Relaxed structures from a DFT study of interstitial H in amorphous In-Zn oxide (In:Zn = 1:2)

They can include metastable forms and reference structures, such as a clean host or a free molecule. Learned potentials proposed many of the starting structures, and made any amorphous part.

A periodic cell (HIn24O84Zn48, charge +1), relaxed in r2SCAN:
157
Lattice="12.5277 0 0 0 12.5277 0 0 0 12.5277" pbc="T T T"
O 1.012 9.417 0.054
In 5.336 1.033 0.162
Zn 10.327 2.463 0.183
Zn 2.78 10.332 0.214
O 10.857 11.832 0.188
O 2.076 6.596 0.295
O 5.482 3.317 0.535
O 8.911 6.549 0.503
Zn 4.511 7.9 0.492
O 6.529 8.583 0.597
O 1.566 12.026 0.641
O 7.336 1.188 0.821
O 10.97 9.021 0.922
O 9.034 3.783 0.987
O 8.117 10.954 1.077
In 2.999 2.864 1.183
Zn 5.153 5.249 1.328
Zn 12.266 0.056 1.355
O 11.248 1.704 1.76
In 7.185 3.138 1.841
O 0.101 5.134 1.87
Zn 10.141 10.638 1.858
H 4.55 10.985 1.935
O 4.088 1.123 1.983
Zn 12.474 3.217 2.035
In 0.235 8.933 2.032
O 3.693 10.53 1.987
Zn 8.782 5.58 2.174
Zn 7.538 9.101 2.2
O 3.583 4.546 2.297
O 4.301 7.264 2.31
Zn 2.464 12.522 2.28
O 1.466 2.024 2.376
O 6.818 5.293 2.39
In 2.259 6.254 2.354
In 7.842 0.07 2.506
O 12.148 10.915 2.562
O 1.962 8.342 3.034
O 9.18 9.468 3.169
O 8.414 2.112 3.317
Zn 3.83 8.947 3.285
O 6.049 12.044 3.262
O 9.676 12.212 3.378
Zn 5.821 6.662 3.478
O 5.9 2.935 3.727
O 9.845 5.912 3.704
O 12.008 7.761 3.721
O 6.624 8.36 3.731
Zn 10.093 7.923 3.786
In 10.43 1.702 3.893
In 11.979 5.496 3.884
In 4.807 1.158 3.956
O 11.956 3.256 4.065
Zn 4.303 4.095 4.077
O 1.898 12.412 4.142
O 1.559 5.696 4.258
In 1.152 1.898 4.519
In 12.438 11.268 4.558
Zn 9.213 10.818 4.655
Zn 5.845 10.891 4.786
O 3.303 2.56 4.871
Zn 1.096 8.191 4.863
O 4.605 5.828 4.989
O 4.325 9.661 5.011
In 7.633 2.974 5.071
O 11.814 0.634 5.198
Zn 7.54 8.68 5.368
O 1.187 10.018 5.519
O 7.542 5.008 5.568
O 9.316 7.939 5.624
O 4.647 12.38 5.565
O 7.56 10.682 5.715
In 2.875 11.243 5.697
O 9.675 2.788 5.808
Zn 2.641 5.81 5.821
O 10.756 10.543 5.8
O 11.394 5.424 6.008
In 9.356 5.883 5.982
Zn 11.546 3.452 6.369
O 6.807 1.815 6.535
O 0.849 2.696 6.476
In 5.997 6.013 6.523
O 1.563 7.317 6.583
O 6.466 8.02 6.883
Zn 4.748 8.947 6.873
Zn 10.223 9.029 6.933
Zn 11.031 12.158 6.894
In 2.907 2.672 6.962
Zn 5.39 0.58 7.166
Zn 12.436 6.565 7.219
O 2.268 0.466 7.252
O 2.948 4.766 7.419
O 3.315 10.103 7.505
Zn 9.302 2.042 7.637
O 9.421 0.127 7.772
In 7.87 11.342 7.758
Zn 6.316 3.064 7.975
Zn 2.326 8.318 8.045
O 4.573 2.139 8.083
O 8.826 6.418 8.065
O 11.491 8.147 8.129
O 0.014 11.721 8.132
O 11.229 2.485 8.246
O 8.816 9.566 8.245
In 0.501 1.361 8.272
O 6.015 4.981 8.265
O 4.17 7.571 8.343
O 5.958 11.703 8.357
Zn 7.65 7.996 8.56
O 12.199 5.337 8.743
In 2.132 11.336 8.663
O 8.062 2.924 8.886
Zn 1.522 4.85 8.922
Zn 4.14 5.597 8.851
Zn 12.138 9.866 8.867
Zn 8.088 4.919 9.127
O 1.795 2.862 9.273
O 1.428 9.358 9.47
In 10.687 6.752 9.569
Zn 11.208 3.748 9.695
In 3.795 2.219 10.016
O 2.322 6.322 9.977
Zn 4.619 8.325 10.05
O 3.241 12.437 9.996
Zn 5.245 12.102 10.07
O 9.832 4.957 10.188
O 6.544 8.47 10.225
Zn 9.332 9.837 10.153
O 4.173 4.256 10.336
O 11.111 10.624 10.32
Zn 7.848 1.741 10.409
O 0.372 0.872 10.528
O 5.933 1.469 10.616
O 9.295 7.97 10.725
O 8.095 11.24 10.709
Zn 11.133 0.08 10.763
O 7.374 5.154 10.967
Zn 0.828 2.712 11.131
O 9.551 1.313 11.241
In 1.497 7.889 11.185
Zn 5.755 4.323 11.384
O 12.021 6.886 11.389
Zn 2.035 0.249 11.503
Zn 3.051 5.357 11.591
O 3.606 8.88 11.594
O 11.677 3.564 11.66
In 7.285 7.113 11.723
Zn 9.12 4.822 11.927
In 6.762 10.261 11.937
O 3.359 1.662 11.985
O 5.149 11.538 11.966
Zn 11.819 10.192 12.059
O 5.12 6.221 12.164
Zn 8.893 12.258 12.243
O 1.802 3.919 12.284
Zn 0.199 5.278 12.43
Zn 10.414 7.57 12.381

A periodic cell (HIn24O84Zn48, charge +1), relaxed in HSE06:
157
Lattice="12.5277 0 0 0 12.5277 0 0 0 12.5277" pbc="T T T"
O 1.024 9.426 0.05
In 5.338 1.065 0.157
Zn 10.342 2.473 0.179
Zn 2.796 10.321 0.216
O 10.836 11.822 0.219
O 1.921 6.586 0.343
O 5.551 3.302 0.509
O 8.977 6.555 0.499
Zn 4.59 7.856 0.475
O 6.575 8.541 0.533
O 1.568 12.034 0.643
O 7.34 1.15 0.832
O 11.003 9.023 0.942
O 9.02 3.777 0.963
O 8.071 10.928 1.137
In 2.959 2.847 1.194
Zn 5.16 5.175 1.343
Zn 12.265 0.052 1.366
O 11.231 1.692 1.77
In 7.205 3.117 1.836
O 0.012 5.094 1.882
Zn 10.162 10.636 1.883
H 4.551 11.011 1.942
O 4.084 1.142 1.983
In 0.261 8.939 2.035
O 3.705 10.544 1.985
Zn 12.45 3.197 2.068
Zn 8.797 5.564 2.159
Zn 7.56 9.115 2.191
O 3.565 4.52 2.3
O 4.299 7.276 2.307
Zn 2.472 12.515 2.284
O 1.451 2.011 2.393
O 6.828 5.276 2.382
In 2.293 6.274 2.361
In 7.828 0.071 2.535
O 12.166 10.91 2.583
O 1.971 8.354 3.039
O 9.207 9.458 3.176
O 8.415 2.112 3.317
Zn 3.836 8.963 3.277
O 6.033 12.071 3.269
Zn 5.824 6.658 3.448
O 9.656 12.216 3.385
O 5.905 2.924 3.727
O 9.851 5.913 3.701
O 12.028 7.757 3.713
O 6.624 8.36 3.687
Zn 10.118 7.914 3.791
In 10.426 1.688 3.901
In 11.982 5.495 3.879
In 4.793 1.171 3.954
O 11.952 3.236 4.096
Zn 4.3 4.081 4.075
O 1.564 5.699 4.234
O 1.906 12.412 4.152
In 1.152 1.882 4.529
In 12.448 11.268 4.569
Zn 9.238 10.803 4.653
Zn 5.831 10.916 4.786
O 3.298 2.556 4.885
Zn 1.097 8.204 4.864
O 4.617 5.814 4.982
O 4.327 9.672 5.01
In 7.636 2.961 5.069
O 11.813 0.619 5.187
Zn 7.531 8.673 5.328
O 1.197 10.031 5.516
O 7.571 4.989 5.563
O 9.307 7.938 5.619
O 4.633 12.396 5.559
O 7.557 10.675 5.687
In 2.879 11.248 5.702
O 9.668 2.753 5.797
Zn 2.63 5.811 5.815
O 10.767 10.54 5.811
O 11.386 5.417 5.997
In 9.362 5.891 5.969
Zn 11.545 3.429 6.341
O 6.803 1.828 6.533
O 0.853 2.669 6.48
In 6.019 5.984 6.487
O 1.552 7.316 6.581
O 6.445 7.992 6.826
Zn 4.721 8.921 6.856
Zn 10.206 9.025 6.938
Zn 11.036 12.153 6.904
In 2.897 2.669 6.967
Zn 5.382 0.589 7.162
Zn 12.419 6.566 7.213
O 2.265 0.465 7.27
O 2.928 4.757 7.409
O 3.307 10.109 7.499
Zn 9.3 2.042 7.64
In 7.86 11.348 7.699
O 9.404 0.121 7.751
Zn 6.307 3.057 7.985
O 8.823 6.426 8.045
O 4.555 2.136 8.083
O 11.478 8.157 8.137
Zn 2.319 8.318 8.051
O 11.232 2.479 8.244
O 6.02 4.982 8.231
O 8.791 9.588 8.237
O 0.019 11.737 8.151
In 0.506 1.367 8.291
O 4.158 7.568 8.341
O 5.984 11.723 8.353
Zn 7.628 8.002 8.487
O 12.201 5.347 8.742
In 2.136 11.339 8.659
Zn 4.14 5.582 8.828
O 8.057 2.933 8.897
Zn 1.527 4.858 8.938
Zn 12.148 9.871 8.896
Zn 8.07 4.938 9.126
O 1.79 2.86 9.281
O 1.437 9.365 9.478
In 10.706 6.755 9.569
Zn 11.195 3.767 9.682
In 3.794 2.222 10.018
O 2.32 6.325 10.007
O 3.235 12.424 10.001
Zn 4.634 8.296 10.056
Zn 9.315 9.877 10.134
Zn 5.245 12.115 10.067
O 9.813 4.98 10.176
O 6.556 8.44 10.167
O 4.187 4.234 10.288
O 11.107 10.634 10.334
Zn 7.851 1.728 10.402
O 0.367 0.884 10.546
O 5.934 1.453 10.615
O 9.354 8.009 10.736
Zn 11.13 0.085 10.777
O 8.081 11.227 10.786
O 7.35 5.268 10.973
Zn 0.823 2.735 11.13
In 1.505 7.887 11.203
O 9.55 1.304 11.252
Zn 5.736 4.399 11.376
O 12.03 6.902 11.351
Zn 2.033 0.267 11.505
O 11.674 3.58 11.644
Zn 3.049 5.365 11.618
In 7.489 7.23 11.634
O 3.625 8.848 11.613
Zn 9.097 4.834 11.917
O 3.366 1.675 11.984
In 6.736 10.312 12.016
O 5.135 11.56 11.98
Zn 11.819 10.2 12.072
O 4.886 6.103 12.199
O 1.817 3.914 12.295
Zn 8.887 12.266 12.286
Zn 10.493 7.563 12.399
Zn 0.221 5.297 12.465

A periodic cell (HIn24O84Zn48, charge +1), relaxed in r2SCAN:
157
Lattice="12.5277 0 0 0 12.5277 0 0 0 12.5277" pbc="T T T"
O 1.027 9.442 0.043
Zn 10.322 2.462 0.121
In 5.305 1.02 0.177
Zn 2.825 10.335 0.21
O 10.827 11.788 0.193
O 1.941 6.597 0.327
O 5.481 3.289 0.526
O 8.962 6.526 0.495
Zn 4.54 7.87 0.489
O 6.535 8.527 0.563
O 1.578 12.025 0.658
O 7.315 1.168 0.857
O 10.992 9.002 0.915
O 9.021 3.736 0.982
O 8.052 10.908 1.093
In 2.983 2.859 1.189
Zn 5.14 5.225 1.336
Zn 12.278 12.525 1.314
O 11.277 1.674 1.667
In 7.175 3.119 1.855
O 0.02 5.118 1.856
Zn 10.138 10.587 1.853
O 4.068 1.125 2.004
Zn 12.464 3.222 2.001
In 0.259 8.925 2.026
O 3.691 10.519 2.008
H 4.538 10.997 1.985
Zn 8.796 5.559 2.162
Zn 7.519 9.081 2.194
O 3.566 4.533 2.301
O 6.827 5.283 2.338
O 4.314 7.241 2.311
Zn 2.449 12.525 2.307
O 1.445 2.044 2.394
In 2.272 6.264 2.368
In 7.788 0.029 2.524
O 12.149 10.901 2.569
O 1.974 8.343 3.064
O 9.177 9.412 3.162
Zn 3.864 8.92 3.294
O 5.994 12.041 3.269
O 9.654 12.16 3.293
O 8.431 2.118 3.42
Zn 5.862 6.61 3.499
In 10.457 1.627 3.685
O 5.883 2.955 3.707
O 9.836 5.87 3.696
O 12.007 7.771 3.713
O 6.568 8.37 3.715
Zn 10.082 7.866 3.821
In 11.961 5.494 3.872
In 4.796 1.182 3.98
O 11.858 3.221 4.053
Zn 4.258 4.106 4.092
O 1.544 5.624 4.23
O 1.849 12.429 4.161
In 1.106 1.924 4.52
Zn 9.209 10.78 4.619
In 12.41 11.276 4.568
Zn 5.815 10.883 4.794
O 3.278 2.562 4.888
Zn 1.072 8.229 4.869
O 4.532 5.848 4.986
O 4.29 9.677 5.022
In 7.588 3.119 5.085
O 11.715 0.65 5.153
Zn 7.54 8.635 5.335
O 7.382 5.208 5.372
O 9.286 7.849 5.641
O 1.154 10.044 5.558
O 4.63 12.392 5.578
O 7.55 10.665 5.671
In 2.852 11.263 5.703
Zn 2.597 5.811 5.809
O 10.721 10.542 5.801
O 11.436 5.491 5.975
In 9.319 5.733 6.001
O 9.475 3.42 6.139
Zn 11.522 3.532 6.408
O 6.752 1.908 6.506
O 0.796 2.702 6.471
In 5.91 6.076 6.532
O 1.561 7.339 6.566
O 6.439 8.073 6.876
Zn 4.734 8.996 6.888
Zn 10.185 8.99 6.902
Zn 10.968 12.184 6.876
In 2.861 2.678 6.976
Zn 5.395 0.613 7.162
Zn 12.425 6.603 7.207
O 2.217 0.474 7.255
O 2.903 4.77 7.42
O 3.298 10.128 7.518
O 9.327 0.246 7.621
Zn 9.236 2.175 7.699
In 7.857 11.363 7.691
Zn 6.254 3.094 7.994
Zn 2.318 8.337 8.032
O 4.533 2.133 8.087
O 8.793 6.419 8.081
O 11.461 8.156 8.122
O 12.473 11.74 8.119
O 8.804 9.601 8.23
In 0.456 1.366 8.279
O 11.193 2.484 8.258
O 5.995 5.015 8.256
O 4.153 7.563 8.331
O 5.958 11.721 8.342
Zn 7.635 8.017 8.518
O 12.169 5.336 8.718
In 2.081 11.345 8.659
Zn 12.101 9.872 8.845
Zn 1.492 4.858 8.932
Zn 4.1 5.583 8.858
O 7.954 2.936 8.981
Zn 8.034 4.934 9.148
O 1.764 2.858 9.268
In 10.654 6.744 9.543
O 1.398 9.368 9.455
Zn 11.197 3.765 9.697
In 3.77 2.198 10.025
O 2.31 6.315 9.994
Zn 4.614 8.284 10.049
O 3.212 12.426 9.993
Zn 9.298 9.859 10.142
Zn 5.211 12.077 10.059
O 9.795 4.951 10.19
O 6.536 8.481 10.204
O 4.162 4.221 10.306
O 11.088 10.623 10.312
Zn 7.798 1.69 10.445
O 0.352 0.865 10.544
O 5.89 1.407 10.637
O 9.301 7.993 10.735
O 8.057 11.239 10.736
Zn 11.119 0.066 10.777
O 7.333 5.213 11.001
Zn 0.826 2.717 11.131
O 9.524 1.274 11.242
In 1.49 7.899 11.182
O 12.014 6.895 11.332
Zn 5.716 4.352 11.392
Zn 2.014 0.237 11.508
O 11.675 3.57 11.643
Zn 3.047 5.372 11.62
O 3.608 8.848 11.597
In 7.412 7.178 11.671
Zn 9.088 4.794 11.931
In 6.709 10.256 11.945
O 3.33 1.648 11.996
Zn 11.813 10.163 12.036
O 5.081 11.511 11.977
O 4.918 6.139 12.162
O 1.802 3.922 12.287
Zn 8.878 12.219 12.27
Zn 0.215 5.312 12.435
Zn 10.464 7.538 12.381

A periodic cell (HIn24O84Zn48, charge +1), relaxed in HSE06:
157
Lattice="12.5277 0 0 0 12.5277 0 0 0 12.5277" pbc="T T T"
O 1.018 9.425 0.049
Zn 10.326 2.466 0.121
In 5.309 1.05 0.172
Zn 2.802 10.31 0.23
O 10.83 11.779 0.202
O 1.89 6.587 0.359
O 5.524 3.29 0.513
O 8.973 6.536 0.49
Zn 4.581 7.844 0.483
O 6.562 8.523 0.537
O 1.584 12.021 0.657
O 7.305 1.163 0.88
O 10.998 8.999 0.926
O 9.006 3.734 0.961
O 8.041 10.911 1.124
In 2.959 2.851 1.2
Zn 5.151 5.175 1.34
Zn 12.279 12.514 1.32
O 11.269 1.661 1.673
In 7.187 3.111 1.858
O 12.455 5.087 1.856
Zn 10.143 10.584 1.869
O 4.067 1.14 2.003
Zn 12.452 3.204 2.028
In 0.254 8.923 2.032
O 3.701 10.533 2.005
H 4.542 11.008 1.974
Zn 8.805 5.545 2.149
Zn 7.532 9.079 2.199
O 3.561 4.52 2.299
O 6.831 5.269 2.343
O 4.313 7.258 2.318
Zn 2.46 12.518 2.308
O 1.442 2.037 2.408
In 2.312 6.287 2.372
In 7.782 0.034 2.534
O 12.152 10.893 2.584
O 1.972 8.356 3.052
O 9.188 9.407 3.172
Zn 3.856 8.941 3.293
O 5.995 12.064 3.279
O 9.635 12.165 3.3
O 8.447 2.126 3.426
Zn 5.86 6.613 3.478
In 10.461 1.612 3.681
O 5.896 2.94 3.706
O 9.842 5.871 3.689
O 12.014 7.771 3.708
O 6.576 8.363 3.704
Zn 10.09 7.859 3.831
In 11.963 5.499 3.86
In 4.792 1.19 3.974
O 11.858 3.198 4.076
Zn 4.269 4.093 4.086
O 1.545 5.648 4.202
O 1.853 12.429 4.165
In 1.11 1.906 4.526
Zn 9.222 10.774 4.622
In 12.415 11.273 4.571
Zn 5.81 10.903 4.795
O 3.28 2.561 4.894
Zn 1.074 8.234 4.863
O 4.54 5.833 4.989
O 4.292 9.687 5.024
O 11.714 0.633 5.137
In 7.6 3.108 5.085
Zn 7.535 8.628 5.33
O 7.405 5.186 5.373
O 1.166 10.055 5.538
O 9.28 7.839 5.643
O 4.616 12.406 5.569
O 7.549 10.658 5.66
In 2.855 11.267 5.705
Zn 2.591 5.817 5.801
O 10.731 10.537 5.807
O 11.437 5.485 5.957
In 9.329 5.725 5.993
O 9.476 3.414 6.139
Zn 11.525 3.513 6.372
O 6.741 1.928 6.499
O 0.806 2.68 6.467
In 5.935 6.052 6.505
O 1.552 7.34 6.565
O 6.417 8.046 6.853
Zn 4.707 8.97 6.878
Zn 10.172 8.984 6.906
Zn 10.975 12.177 6.882
In 2.858 2.677 6.973
Zn 5.386 0.626 7.153
Zn 12.408 6.606 7.198
O 2.217 0.478 7.272
O 2.881 4.763 7.411
O 3.286 10.139 7.511
O 9.318 0.24 7.595
Zn 9.245 2.172 7.698
In 7.855 11.366 7.657
Zn 6.249 3.092 8
Zn 2.305 8.342 8.038
O 4.517 2.138 8.089
O 8.791 6.415 8.065
O 11.452 8.162 8.13
O 12.485 11.754 8.13
O 5.981 5.016 8.228
O 8.781 9.612 8.219
In 0.468 1.37 8.292
O 11.207 2.474 8.255
O 4.133 7.575 8.346
O 5.989 11.757 8.34
Zn 7.622 8.012 8.485
O 12.166 5.348 8.715
In 2.091 11.352 8.661
Zn 4.093 5.581 8.838
Zn 1.487 4.862 8.932
Zn 12.117 9.874 8.865
O 7.958 2.941 8.978
Zn 8.033 4.944 9.146
O 1.757 2.857 9.279
In 10.667 6.746 9.547
O 1.407 9.378 9.468
Zn 11.185 3.778 9.681
In 3.765 2.209 10.025
O 2.296 6.312 10.014
O 3.215 12.422 9.997
Zn 4.623 8.287 10.061
Zn 9.291 9.87 10.122
Zn 5.224 12.105 10.058
O 9.789 4.97 10.186
O 6.544 8.46 10.183
O 4.161 4.22 10.287
O 11.085 10.624 10.317
Zn 7.803 1.697 10.44
O 0.357 0.866 10.554
O 5.891 1.428 10.639
O 9.336 8.006 10.73
Zn 11.125 0.064 10.78
O 8.057 11.216 10.779
O 7.319 5.27 10.992
Zn 0.815 2.724 11.133
In 1.494 7.885 11.202
O 9.52 1.264 11.251
O 12.019 6.897 11.326
Zn 5.707 4.388 11.382
Zn 2.023 0.251 11.511
O 11.665 3.569 11.626
Zn 3.022 5.356 11.627
In 7.484 7.228 11.635
O 3.612 8.835 11.618
Zn 9.062 4.814 11.922
O 3.337 1.667 11.995
Zn 11.803 10.155 12.043
In 6.706 10.287 11.997
O 5.108 11.543 11.98
O 4.846 6.093 12.194
O 1.794 3.909 12.308
Zn 8.892 12.209 12.282
Zn 10.488 7.534 12.388
Zn 0.204 5.306 12.459

A periodic cell (HIn24O84Zn48, charge -1), relaxed in r2SCAN:
157
Lattice="12.5277 0 0 0 12.5277 0 0 0 12.5277" pbc="T T T"
Zn 3.29 10.351 0.019
Zn 10.264 2.45 0.132
In 5.256 1.015 0.248
O 1.935 6.656 0.337
O 10.8 11.776 0.274
O 6.579 8.504 0.424
O 5.566 3.234 0.484
O 9.153 6.612 0.538
Zn 4.624 7.742 0.46
O 1.337 12.383 0.725
O 7.339 1.13 0.784
O 9.038 3.806 0.989
O 11.482 9.056 0.958
O 7.953 10.883 1.106
In 2.797 2.793 1.204
Zn 12.149 0.252 1.408
Zn 5.127 5.052 1.379
O 11.069 1.797 1.805
In 7.218 3.108 1.804
In 0.933 9.501 1.779
O 12.522 5.216 1.916
Zn 10.416 10.541 1.888
O 3.946 1.138 2.022
O 2.959 10.356 1.981
Zn 12.273 3.323 2.09
Zn 7.608 9.133 2.079
Zn 8.785 5.607 2.169
O 3.5 4.484 2.266
O 6.821 5.303 2.341
O 4.207 7.316 2.311
Zn 2.495 12.283 2.281
In 2.165 6.213 2.377
In 7.856 0.041 2.489
O 1.277 2.195 2.451
O 12.258 11.043 2.628
O 9.333 9.405 3.047
O 1.761 8.188 3.163
Zn 3.663 8.981 3.245
O 8.353 2.105 3.324
O 6.056 12.193 3.292
Zn 5.764 6.696 3.383
O 9.687 12.207 3.369
O 6.657 8.37 3.544
O 5.835 3 3.709
O 9.825 5.892 3.719
Zn 10.189 7.904 3.822
In 4.744 1.221 3.94
In 10.352 1.703 3.958
In 11.988 5.472 4.034
O 11.847 3.261 4.142
Zn 4.18 4.13 4.078
O 1.897 12.494 4.182
O 1.61 5.396 4.259
In 1.132 1.987 4.53
O 11.89 7.531 4.525
Zn 9.256 10.742 4.564
In 12.464 11.352 4.63
Zn 5.808 10.938 4.698
O 3.28 2.586 4.93
O 4.575 5.87 4.941
O 4.301 9.71 4.936
In 7.559 3.037 5.038
Zn 1.015 8.317 4.994
Zn 7.474 8.664 5.214
O 11.757 0.675 5.27
O 7.484 5.055 5.548
O 9.21 7.955 5.608
O 1.208 10.115 5.614
O 7.562 10.664 5.569
O 4.661 12.44 5.554
In 2.899 11.333 5.727
O 9.575 2.747 5.831
Zn 2.611 5.795 5.821
O 10.747 10.559 5.789
In 9.327 5.891 5.949
O 11.304 5.284 6.131
Zn 11.459 3.358 6.423
O 0.825 2.691 6.521
In 5.911 6.014 6.511
O 6.862 1.935 6.604
O 1.583 7.282 6.608
O 6.435 8.029 6.743
Zn 4.736 8.975 6.803
Zn 10.252 8.986 6.854
Zn 10.97 12.181 6.911
In 2.885 2.68 7.025
Zn 5.461 0.661 7.115
Zn 12.396 6.544 7.14
O 2.271 0.465 7.306
O 2.999 4.775 7.432
O 3.358 10.139 7.49
In 7.868 11.275 7.607
Zn 9.131 2.036 7.653
O 9.359 0.122 7.785
O 8.887 6.365 8.038
Zn 2.381 8.293 8.031
O 4.579 2.13 8.103
Zn 6.275 3.134 8.057
O 11.498 8.148 8.088
O 12.512 11.72 8.105
O 8.848 9.556 8.2
O 6.01 11.748 8.211
In 0.471 1.352 8.287
O 11.155 2.44 8.273
O 6.053 5.052 8.293
O 4.216 7.597 8.303
Zn 7.711 7.919 8.337
In 2.101 11.3 8.659
O 12.246 5.336 8.755
Zn 12.102 9.871 8.844
Zn 1.559 4.849 8.929
Zn 4.156 5.641 8.923
O 7.987 2.908 9.033
Zn 8.082 4.949 9.191
O 1.808 2.841 9.272
O 1.412 9.334 9.376
In 10.791 6.779 9.584
Zn 11.2 3.77 9.668
Zn 4.859 8.505 9.924
In 3.814 2.14 10.047
O 2.398 6.285 9.989
O 6.739 8.11 9.988
Zn 5.175 11.892 9.968
Zn 9.281 9.872 10.119
O 3.199 12.34 10.063
O 9.854 5.018 10.189
H 5.377 10.229 10.215
O 4.241 4.164 10.29
O 11.079 10.684 10.289
Zn 7.75 1.572 10.444
O 0.328 0.874 10.501
O 5.855 1.158 10.648
Zn 11.071 0.117 10.701
O 9.543 8.073 10.818
O 8.038 11.196 10.792
Zn 0.796 2.713 11.118
O 7.431 5.232 11.079
O 9.508 1.24 11.248
In 1.631 7.938 11.153
O 12.141 6.925 11.326
Zn 5.777 4.411 11.382
Zn 1.973 0.18 11.547
O 3.743 8.691 11.528
O 11.629 3.543 11.646
Zn 3.052 5.331 11.633
In 7.67 7.248 11.616
O 3.296 1.662 11.997
Zn 9.224 4.854 11.955
Zn 11.933 10.301 11.974
In 6.563 10.363 11.981
O 1.296 9.777 12.208
O 1.752 3.95 12.264
O 4.834 5.972 12.255
Zn 8.898 12.151 12.298
O 4.881 11.492 12.403
Zn 0.254 5.368 12.471
Zn 10.699 7.644 12.499

A periodic cell (HIn24O84Zn48, charge -1), relaxed in HSE06:
157
Lattice="12.5277 0 0 0 12.5277 0 0 0 12.5277" pbc="T T T"
Zn 3.302 10.347 0.035
Zn 10.268 2.457 0.131
In 5.253 1.027 0.247
O 1.933 6.649 0.348
O 10.803 11.769 0.282
O 6.597 8.511 0.406
O 5.591 3.234 0.475
O 9.143 6.622 0.527
Zn 4.651 7.726 0.465
O 1.34 12.39 0.724
O 7.32 1.129 0.806
O 9.024 3.807 0.96
O 11.487 9.055 0.964
O 7.943 10.893 1.133
In 2.79 2.788 1.212
Zn 12.148 0.245 1.408
Zn 5.126 5.019 1.382
O 11.077 1.801 1.805
In 7.226 3.103 1.798
In 0.933 9.511 1.776
O 12.517 5.212 1.931
Zn 10.424 10.537 1.895
O 3.949 1.15 2.025
O 2.945 10.359 1.987
Zn 12.285 3.317 2.114
Zn 7.62 9.132 2.083
Zn 8.784 5.601 2.157
O 3.495 4.474 2.269
O 6.818 5.29 2.341
O 4.201 7.32 2.319
Zn 2.494 12.292 2.283
In 2.176 6.216 2.379
In 7.848 0.051 2.496
O 1.291 2.197 2.47
O 12.262 11.038 2.637
O 1.739 8.187 3.144
O 9.348 9.402 3.054
Zn 3.645 8.985 3.245
O 8.365 2.12 3.313
O 6.066 12.217 3.317
Zn 5.764 6.696 3.37
O 9.666 12.22 3.376
O 6.67 8.358 3.538
O 5.843 2.985 3.707
O 9.841 5.896 3.7
Zn 10.2 7.899 3.836
In 4.743 1.227 3.939
In 10.356 1.698 3.952
In 11.994 5.47 4.038
Zn 4.191 4.119 4.076
O 11.853 3.251 4.153
O 1.895 12.496 4.19
O 1.611 5.426 4.254
In 1.139 1.974 4.537
O 11.885 7.51 4.583
Zn 9.265 10.743 4.564
In 12.467 11.354 4.629
Zn 5.798 10.951 4.704
O 3.282 2.585 4.941
O 4.298 9.712 4.935
In 7.567 3.015 5.029
O 4.589 5.852 4.95
Zn 1.019 8.309 4.989
Zn 7.466 8.662 5.215
O 11.757 0.665 5.253
O 7.518 5.028 5.52
O 4.637 12.448 5.545
O 9.201 7.948 5.607
O 1.215 10.119 5.578
O 7.559 10.658 5.562
In 2.894 11.332 5.728
O 9.573 2.704 5.818
Zn 2.618 5.804 5.824
O 10.754 10.556 5.789
In 9.335 5.893 5.932
O 11.291 5.263 6.124
Zn 11.461 3.335 6.403
O 0.834 2.666 6.519
In 5.963 5.987 6.475
O 6.83 1.945 6.582
O 1.58 7.282 6.615
O 6.412 8.002 6.723
Zn 4.706 8.946 6.793
Zn 10.235 8.983 6.856
Zn 10.978 12.176 6.909
In 2.883 2.679 7.025
Zn 5.441 0.664 7.107
Zn 12.37 6.557 7.116
O 2.27 0.465 7.323
O 2.975 4.764 7.431
O 3.342 10.149 7.481
In 7.864 11.274 7.583
Zn 9.145 2.024 7.65
O 9.351 0.109 7.765
O 8.846 6.348 7.994
Zn 2.365 8.292 8.048
O 4.56 2.126 8.114
Zn 6.268 3.122 8.05
O 11.48 8.154 8.101
O 12.521 11.732 8.114
O 8.825 9.564 8.192
O 6.029 11.766 8.204
In 0.485 1.355 8.298
O 11.17 2.434 8.269
O 6.029 5.039 8.25
O 4.199 7.616 8.32
Zn 7.699 7.913 8.317
O 12.245 5.357 8.749
In 2.109 11.304 8.661
Zn 1.556 4.861 8.924
Zn 4.155 5.641 8.895
Zn 12.114 9.877 8.859
O 7.987 2.904 9.018
Zn 8.084 4.952 9.176
O 1.803 2.844 9.283
O 1.416 9.346 9.391
Zn 11.194 3.788 9.649
In 10.826 6.786 9.607
Zn 4.865 8.505 9.939
O 2.39 6.292 10.001
O 6.738 8.097 9.973
Zn 5.181 11.91 9.954
In 3.812 2.158 10.054
Zn 9.275 9.873 10.106
O 3.196 12.331 10.069
O 9.855 5.045 10.173
O 4.248 4.171 10.281
H 5.408 10.246 10.262
O 11.076 10.685 10.295
Zn 7.753 1.578 10.44
O 0.324 0.88 10.502
Zn 11.07 0.118 10.697
O 5.855 1.167 10.658
O 9.556 8.074 10.808
O 8.037 11.172 10.829
Zn 0.786 2.727 11.117
O 7.426 5.263 11.055
In 1.646 7.936 11.174
O 9.501 1.229 11.259
O 12.15 6.933 11.341
Zn 5.779 4.429 11.382
Zn 1.968 0.207 11.543
O 3.75 8.69 11.549
O 11.62 3.547 11.627
Zn 3.051 5.325 11.628
In 7.686 7.272 11.592
Zn 9.205 4.877 11.938
O 3.302 1.678 11.997
Zn 11.932 10.297 11.979
In 6.554 10.387 12.017
O 1.294 9.764 12.217
O 1.753 3.942 12.281
O 4.822 5.956 12.274
Zn 8.907 12.135 12.307
O 4.884 11.505 12.444
Zn 0.269 5.373 12.492
Zn 10.698 7.647 12.504
